Relaxed structures: amorphous Si62P20Zn18 oxide

A learned potential made each cell by melting and quenching, and DFT then relaxed it at 0 K.

A cell of the glass, with its volume free (O63P6Si21Zn6), relaxed in r2SCAN+rVV10:
96
Lattice="11.1564 0 0 0 11.1564 0 0 0 11.1564" pbc="T T T"
O 8.578 4.78 0
O 3.397 5.589 0.02
O 0.067 7.791 0.064
O 3.778 3.025 0.168
O 6.192 4.111 0.19
O 1.149 1.432 0.806
Si 3.261 6.975 0.791
Si 5.139 3.134 1.013
P 7.368 4.821 0.952
O 6.869 6.31 1.038
O 1.523 4.026 1.123
O 7.639 11.066 1.248
O 5.932 1.777 1.257
Si 9.17 10.491 1.3
P 0.511 7.61 1.441
O 1.85 6.88 1.653
O 4.461 7.207 1.811
Si 1.097 2.629 1.887
O 10.079 0.311 2.223
Si 6.901 0.966 2.245
O 0.749 9.032 2.153
O 9.086 9.14 2.209
O 7.658 4.266 2.272
O 10.653 6.831 2.3
Si 5.967 6.93 2.278
O 10.669 2.825 2.382
O 4.842 3.792 2.468
O 6.661 8.304 2.668
Si 9.744 1.685 3.031
O 8.122 1.765 2.982
O 2.012 2.41 3.172
O 5.931 0.281 3.343
Si 8.038 8.733 3.374
O 5.942 5.95 3.558
O 2.623 8.707 3.723
P 1.17 9.202 3.69
Si 5.489 4.424 3.807
Si 10.292 7.03 3.889
O 8.786 7.499 4.113
O 0.979 10.577 4.174
O 0.242 8.153 4.405
O 7.639 9.855 4.459
Zn 3.019 2.68 4.647
O 6.503 3.482 4.638
O 10.518 5.649 4.617
O 10.117 1.663 4.669
O 5.01 9.351 4.72
Si 6.147 10.506 4.662
O 4.147 4.463 4.794
Si 3.605 8.656 5.13
O 1.837 5.154 5.326
O 3.769 7.062 5.301
O 3.762 1.281 5.705
Zn 2.204 0.014 5.78
Si 0.312 5.146 5.808
Si 3.377 5.571 5.78
O 1.187 1.64 5.916
P 10.922 2.095 5.911
O 6.165 0.262 5.985
O 10.917 3.634 6.047
Si 6.724 3.527 6.25
O 2.781 9.456 6.216
O 6.67 5.136 6.559
Si 5.021 1.158 6.739
O 8.144 2.95 6.716
O 5.58 2.669 6.986
O 0.153 6.09 7.102
O 8.735 6.446 7.09
O 10.209 1.577 7.17
O 3.618 5.266 7.29
P 7.248 6.184 7.573
O 6.418 7.359 7.731
Si 8.868 2.191 7.969
Si 10.111 6.841 7.966
O 4.62 0.474 8.122
O 10.259 8.372 8.258
Zn 2.407 5.644 8.643
O 8.112 1.052 8.7
O 7.471 5.296 8.873
O 2.046 7.503 8.903
O 3.837 9.278 8.889
O 9.342 3.377 8.994
O 9.998 5.926 9.317
Si 4.798 10.58 9.378
O 1.934 4.116 9.61
Si 8.884 4.803 9.555
P 2.596 8.721 9.582
O 6.246 10.017 9.634
Zn 10.834 9.205 9.843
O 1.557 9.818 9.823
Zn 7.889 10.761 9.839
O 4.104 0.048 10.675
O 9.527 10.252 10.899
O 3.127 8.282 11.02
Zn 2.498 0.626 11.137
Si 2.571 4.143 11.052

A cell of the glass, with its volume free (O68P8Si21Zn6), relaxed in r2SCAN+rVV10:
103
Lattice="11.096 0 0 0 11.096 0 0 0 11.096" pbc="T T T"
O 0.07 8.342 0.183
O 2.487 0.564 0.326
O 5.759 4.793 0.276
O 4.919 9.549 0.57
Zn 2.162 3.97 0.794
P 1.234 7.66 0.78
O 7.853 10.299 0.859
O 10.348 0.857 1.052
O 8.305 2.838 1.229
O 0.962 6.15 1.206
O 5.045 7.073 1.35
O 8.635 7.955 1.435
Si 5.714 5.653 1.616
O 9.717 5.551 1.678
O 0.391 3.856 1.815
Si 5.227 8.605 1.848
Zn 8.454 0.834 2.05
O 1.759 8.358 2.039
P 8.095 9.337 1.989
Zn 2.616 0.973 2.174
O 3.008 2.976 2.213
P 0.044 5.281 2.255
O 7.186 5.831 2.253
Si 8.604 6.574 2.285
Zn 10.879 2.114 2.511
O 6.68 8.842 2.539
O 4.338 0.307 2.735
O 5.539 2.474 2.815
O 4.833 4.926 2.804
O 4.191 8.749 3.044
O 8.969 9.906 3.05
O 6.881 0.454 3.146
Si 4.249 3.447 3.077
P 5.527 0.989 3.344
Si 2.661 8.529 3.42
O 1.076 1.003 3.462
O 9.167 2.285 3.583
O 0.317 5.632 3.638
O 9.067 6.886 3.767
O 2.192 9.887 4.08
O 2.526 7.226 4.328
Si 1.561 0.111 4.746
O 3.981 3.299 4.697
O 7.355 3.798 4.711
P 8.5 2.805 4.835
O 5.278 1.089 4.907
Zn 5.853 4.866 5.138
Si 9.194 7.306 5.292
O 2.687 1.041 5.48
O 8.014 1.583 5.639
Si 4.024 1.897 5.578
O 9.711 3.522 5.579
O 10.163 8.532 5.614
O 4.503 5.948 5.664
Si 3.062 6.651 5.747
O 7.634 7.594 5.665
O 0.632 10.661 5.917
O 9.787 6.005 6.12
O 1.909 5.645 6.305
O 7.03 10.15 6.303
Si 8.018 0.299 6.663
Si 10.657 9.692 6.674
P 9.659 4.609 6.773
O 3.042 7.94 6.793
Si 6.996 8.589 6.773
O 9.463 10.778 6.829
O 4.407 2.246 7.088
O 5.515 8.117 7.112
O 11.037 4.353 7.455
O 8.458 4.403 7.563
Si 1.452 4.963 7.676
O 2.525 3.804 8.032
Si 4.159 8.005 7.963
O 7.6 0.977 8.059
O 7.85 8.268 8.114
O 11.093 9.042 8.054
Si 3.772 2.872 8.441
O 3.94 6.653 8.859
O 6.604 5.878 8.989
O 1.411 5.968 8.958
O 5.043 3.612 9.143
O 4.226 9.163 9.106
O 3.07 1.587 9.24
Si 7.53 7.205 9.348
Si 7.651 0.302 9.531
Zn 10.301 8.14 9.461
O 6.389 10.444 9.549
O 0.638 0.665 9.74
Si 6.177 4.57 9.824
O 9.21 10.95 9.828
Si 2.758 6.229 9.879
O 8.967 6.908 9.941
O 7.649 3.855 10.039
O 9.585 2.364 10.163
Si 5.471 9.289 10.167
P 1.923 1.405 10.313
O 6.439 7.998 10.279
Si 10.285 0.875 10.536
O 7.258 1.508 10.565
O 1.38 2.754 10.661
O 3.184 5.035 10.796
P 8.22 2.705 10.85
O 2.388 7.529 10.863

A cell of the glass, with its volume free (O63P6Si21Zn6), relaxed in r2SCAN+rVV10:
96
Lattice="11.0826 0 0 0 11.0826 0 0 0 11.0826" pbc="T T T"
O 4.958 1.364 0.016
O 7.141 8.497 0.115
O 7.719 5.162 0.424
O 4.755 9.866 0.404
Si 3.967 0.205 0.614
O 3.06 5.483 0.73
O 7.035 11.007 0.683
O 10.747 3.027 0.914
Si 8.535 8.178 0.906
Si 8.624 10.963 0.93
O 0.251 0.391 1.073
O 9.033 9.555 1.708
O 9.033 1.19 1.774
Si 10.636 1.634 1.77
Zn 0.219 9.688 1.843
Si 7.93 5.512 1.982
O 8.286 7.094 2.039
O 3.713 0.461 2.193
O 9.257 4.715 2.558
O 0.261 7.903 2.814
O 6.754 5.273 3.035
O 0.105 1.878 3.284
O 4.148 2.633 3.649
Si 3.749 1.06 3.678
O 0.319 10.343 3.678
Si 9.521 4.907 4.138
Si 0.711 0.713 4.248
P 0.178 7.292 4.154
O 1.322 6.178 4.258
O 2.322 0.901 4.422
O 9.945 6.495 4.383
O 4.938 0.236 4.491
O 10.962 4.155 4.542
O 4.997 5.073 4.584
Si 6.657 5.472 4.741
O 7.022 7.171 4.662
Si 4.062 3.808 4.757
O 2.405 4.12 4.92
O 8.177 4.658 4.967
P 1.107 4.893 5.174
O 8.489 9.186 5.226
Zn 10.295 9.812 5.24
O 0.323 8.14 5.431
O 5.992 9.237 5.371
P 7.296 8.358 5.568
O 10.986 0.605 5.679
P 5.463 10.697 5.81
O 4.524 3.119 6.152
O 6.672 0.357 6.332
O 6.473 5.539 6.472
O 0.762 5.255 6.564
Zn 9.97 1.639 6.815
O 4.349 10.503 6.774
O 7.396 7.905 7.061
O 2.696 6.859 7.172
O 9.633 3.327 7.282
Zn 0.805 7.146 7.266
Si 4.179 3.519 7.651
Si 7.246 6.313 7.65
O 8.798 5.794 7.779
O 2.613 3.143 7.878
O 9.163 0.205 7.975
O 4.908 7.607 8.007
O 4.281 5.126 8.071
Zn 7.304 10.935 8.078
P 3.787 6.623 8.155
Si 9.095 4.307 8.393
Zn 4.342 9.47 8.431
O 5.056 2.611 8.67
O 11.038 7.875 8.722
O 2.551 9.544 8.93
O 7.702 3.81 9.129
O 0.399 0.008 9.205
O 6.673 6.118 9.189
O 6.122 10.127 9.293
Si 9.926 0.349 9.418
Si 2.081 3.385 9.379
O 0.779 2.554 9.641
O 1.768 4.965 9.587
O 10.075 4.434 9.721
O 3.296 6.819 9.669
O 9.533 1.835 9.963
Si 1.63 10.306 9.958
Si 6.916 4.804 10.152
Si 4.768 2.737 10.288
Si 0.066 7.869 10.29
Si 10.524 3.039 10.4
O 3.198 3.03 10.462
O 9.176 10.524 10.517
P 2.352 5.965 10.646
O 5.634 4.007 10.739
O 2.574 0.164 10.904
O 0.789 9.224 10.939
Si 6.275 9.844 10.901
O 1.084 6.772 10.966
O 9.716 7.695 11.012

A cell of the glass, with its volume free (O68P8Si21Zn6), relaxed in r2SCAN+rVV10:
103
Lattice="11.3624 0 0 0 11.3624 0 0 0 11.3624" pbc="T T T"
O 7.181 4.829 0.034
O 3.223 6.99 0.073
O 9.876 2.509 0.248
Si 8.606 1.528 0.546
O 11.119 5.919 0.524
O 8.859 9.516 0.505
Si 6.417 3.634 0.803
O 1.194 0.486 0.998
O 7.474 2.483 1.187
O 4.735 0.938 1.351
O 8.672 6.521 1.355
Si 3.468 7.628 1.552
O 4.06 9.076 1.553
P 8.327 10.346 1.615
O 9.002 0.404 1.679
Si 10.236 6.369 1.79
O 6.86 10.454 1.784
O 5.749 4.215 2.144
Zn 4.964 10.55 2.229
O 4.411 6.52 2.309
O 2.041 7.509 2.333
O 10.808 7.757 2.34
Si 1.116 0.117 2.561
O 0.966 9.893 2.783
O 10.326 5.15 2.875
Si 0.822 8.317 2.978
O 8.964 9.755 3.003
Si 5.209 5.402 3.07
O 2.52 0.708 3.226
O 11.308 0.933 3.284
Zn 0.73 2.482 3.79
O 1.946 3.845 3.826
O 6.417 6.096 3.875
O 8.719 7.54 4.116
O 6.796 9.076 4.14
O 4.282 4.652 4.207
P 8.274 9.034 4.174
O 4.413 10.664 4.265
Si 10.081 4.743 4.408
Si 3.282 0.384 4.631
O 10.199 3.105 4.55
O 0.709 7.952 4.569
Si 7.698 6.393 4.749
P 2.865 4.567 4.777
O 8.592 5.083 4.897
O 2.387 6.016 4.97
O 11.189 5.483 5.313
O 3.94 1.692 5.359
Si 0.946 6.653 5.473
O 8.937 9.601 5.468
Zn 5.572 9.811 5.497
O 9.131 0.669 5.672
O 2.084 11.267 5.651
Si 9.973 2.052 5.825
O 0.161 1.74 6.158
O 2.925 3.928 6.16
O 7.349 7.036 6.186
O 6.957 10.901 6.311
P 8.442 10.827 6.458
O 5.235 8.325 6.675
Si 1.316 0.748 6.816
Si 3.648 2.516 6.76
O 9.092 3.004 6.807
O 1.056 6.995 7.002
P 6.066 7.145 7.079
O 5.391 5.831 7.158
O 2.407 1.739 7.486
O 4.842 2.866 7.695
O 9.022 10.553 7.788
O 0.568 11.148 7.82
O 7.482 1.506 8.015
P 8.342 2.722 8.181
O 6.851 7.48 8.444
Si 1.453 7.342 8.519
O 7.622 3.949 8.637
Zn 5.593 4.36 8.565
O 1.612 8.917 8.659
O 2.85 6.637 8.878
O 9.607 2.339 9.03
Si 0.853 10.251 9.159
Zn 6.664 0.421 9.372
O 0.244 6.798 9.43
P 6.394 8.277 9.726
O 6.916 9.677 9.653
O 4.874 8.147 9.803
O 11.056 4.28 9.901
O 4.961 5.474 9.974
Si 3.973 6.693 10.042
O 10.91 10.009 9.992
Zn 9.091 10.324 9.989
O 2.012 11.051 9.997
O 4.998 0.637 10.186
O 0.612 1.876 10.175
Si 10.649 2.762 10.208
O 9.161 6.131 10.162
Si 10.751 5.803 10.317
O 8.164 0.669 10.625
Si 1.713 0.956 10.922
O 7.015 7.472 10.892
O 3.056 1.879 11.097
O 5.282 2.906 11.231
P 4.557 1.497 11.338
Si 7.993 6.207 11.274

A cell of the glass, with its volume free (O66P6Si22Zn7), relaxed in r2SCAN+rVV10:
101
Lattice="11.2605 0 0 0 11.2605 0 0 0 11.2605" pbc="T T T"
Si 2.763 1.081 0.224
O 2.831 2.677 0.21
Si 2.04 8.565 0.208
Si 5.962 0.111 0.328
O 8.286 4.762 0.256
O 7.648 10.819 0.488
O 4.246 0.49 0.591
O 1.111 9.736 0.863
O 10.026 0.128 0.983
O 0.4 5.27 1.199
O 2.884 7.807 1.366
O 1.966 0.683 1.603
O 10.134 7.857 1.721
O 6.324 3.069 1.769
O 6.155 0.482 2.041
Zn 7.754 4.343 2.036
Si 1.307 10.479 2.304
Zn 7.379 10.167 2.432
Si 10.107 0.591 2.51
O 6.685 8.409 2.546
O 10.118 2.185 2.603
P 0.926 5.307 2.576
O 4.927 6.609 2.576
Si 3.331 6.945 2.625
Zn 3.75 0.66 2.699
P 6.196 1.992 2.837
O 2.442 5.564 2.753
P 10.892 7.912 2.999
O 0.786 8.874 3.096
O 7.242 6.003 3.182
P 6.245 7.15 3.235
O 2.714 10.308 3.193
O 0.178 11.256 3.171
O 9.281 4.529 3.311
O 0.617 4.042 3.388
O 0.232 6.489 3.4
O 8.924 11.104 3.417
O 4.799 1.952 3.48
Si 10.36 3.392 3.645
O 7.35 2.003 3.761
O 3.059 7.775 3.977
O 9.914 8.204 4.131
Si 3.019 9.299 4.484
O 5.971 7.409 4.714
O 4.508 9.823 4.734
O 6.851 10.725 4.709
Zn 8.473 5.563 4.762
Si 8.39 11.14 5.015
O 10.351 2.889 5.169
O 2.026 9.637 5.688
Si 5.651 10.334 5.731
Si 9.717 8.389 5.776
O 9.015 9.859 5.804
O 8.574 1.197 5.882
O 8.24 4.12 6.111
O 8.947 7.005 6.08
Si 9.086 2.732 6.203
Si 5.752 7.543 6.356
O 5.122 0.375 6.496
O 4.128 7.511 6.505
O 11.093 8.558 6.603
O 6.167 9.111 6.656
O 1.964 4.338 6.769
Si 1.208 9.287 7.058
O 6.438 6.406 7.166
Zn 8.111 5.662 7.481
O 2.842 1.167 7.734
O 9.48 2.565 7.745
Si 4.427 0.828 7.883
O 2.102 8.29 7.945
O 0.956 10.626 7.934
Si 3.477 7.437 7.987
P 2.092 4.73 8.169
O 5.309 2.076 8.418
O 3.15 5.931 8.398
Si 1.568 0.705 8.643
O 4.49 10.777 8.83
O 0.351 1.741 8.865
O 0.821 5.139 8.919
O 4.59 8.117 8.985
Si 10.058 2.057 9.14
O 2.816 3.654 9.09
O 8.875 5.433 9.183
O 7.418 3.441 9.49
O 9.234 0.836 9.817
Si 6.008 2.652 9.767
Si 4.491 9.506 9.825
P 8.585 4.301 10.131
O 2.11 0.473 10.155
O 9.817 3.319 10.183
O 9.508 9.558 10.31
O 5.046 3.712 10.476
O 3.063 9.328 10.537
O 6.348 1.345 10.628
Si 3.444 3.925 10.604
Zn 1.216 5.665 10.697
O 0.971 7.607 10.747
O 5.598 9.87 10.946
Si 9.087 10.939 10.957
Zn 10.511 8.311 11.134
O 3.025 5.306 11.228

A cell of the glass, with its volume free (O63P6Si21Zn6), relaxed in r2SCAN+rVV10:
96
Lattice="11.145 0 0 0 11.145 0 0 0 11.145" pbc="T T T"
Si 10.971 0.436 0.208
Si 7.37 7.196 0.331
O 7.48 3.053 0.384
Si 1.424 8.86 0.379
O 0.902 10.37 0.371
O 6.963 5.583 0.554
O 9.525 4.846 0.665
O 3.012 8.803 0.697
Si 8.009 4.396 1.078
O 5.141 10.029 1.145
O 5.116 2.415 1.236
Zn 6.884 1.387 1.364
O 2.616 1.633 1.481
O 0.589 8.04 1.495
O 10.374 1.046 1.568
P 4.143 9.093 1.743
O 7.6 7.737 1.851
O 9.893 9.813 2.246
Si 3.907 2.24 2.323
O 4.64 7.77 2.272
Si 9.496 0.213 2.678
O 7.978 0.633 2.69
O 7.726 4.272 2.654
Si 10.819 8.59 2.703
O 3.396 9.847 2.909
O 3.491 3.477 3.229
O 4.499 1.079 3.303
O 9.813 7.506 3.3
Si 8.194 7.677 3.331
O 1.02 5.45 3.692
O 0.73 8.965 3.933
Si 7.184 4.923 4.022
Zn 4.54 6.957 3.985
Si 4.063 10.875 4.009
O 10.26 0.311 4.107
O 7.787 6.392 4.196
O 7.636 8.949 4.158
O 5.596 5.19 4.267
O 2.786 7.651 4.693
O 5.364 10.239 4.672
Zn 4.253 3.874 4.863
P 0.482 5.558 5.031
O 2.891 0.014 5.078
O 7.839 3.9 5.102
P 1.478 8.221 5.063
Si 6.414 9.141 5.212
O 10.169 5.132 5.286
O 10.185 2.522 5.422
O 5.569 7.79 5.463
Si 10.316 0.918 5.578
O 0.487 7.095 5.581
Si 9.304 3.809 5.768
O 5.197 2.884 6.211
O 1.282 4.8 6.169
O 1.552 9.228 6.24
O 0.587 0.544 6.277
O 3.809 5.458 6.349
Si 1.955 10.852 6.344
O 9.124 0.308 6.471
Zn 5.611 6.198 6.527
O 7.082 9.724 6.554
O 6.732 1.139 7.068
Si 2.454 5.338 7.176
Si 7.767 11.013 7.191
O 9.056 3.844 7.339
P 5.796 2.305 7.439
O 7.117 5.727 7.399
O 2.746 0.011 7.7
O 1.834 6.609 7.993
Si 7.793 4.496 8.117
O 6.59 3.318 8.299
O 4.69 1.765 8.37
O 2.638 4.207 8.386
O 8.068 10.568 8.725
Si 3.915 0.329 8.799
O 4.958 10.326 8.97
O 8.652 1.798 9.332
O 8.469 4.92 9.502
Si 1.243 6.646 9.513
O 10.968 5.914 9.699
P 3.105 4.481 9.85
P 8.429 0.458 9.871
O 4.584 4.653 9.928
O 1.245 8.139 10.085
O 3.179 0.802 10.159
O 2.368 5.748 10.347
Si 9.521 5.726 10.418
O 9.768 10.976 10.439
Zn 5.968 9.798 10.479
O 6.339 7.971 10.6
O 0.721 1.604 10.681
O 2.605 3.339 10.702
O 8.885 7.163 10.792
O 7.302 0.2 10.892
Si 2.281 1.764 11.063
Zn 5.724 3.698 11.068
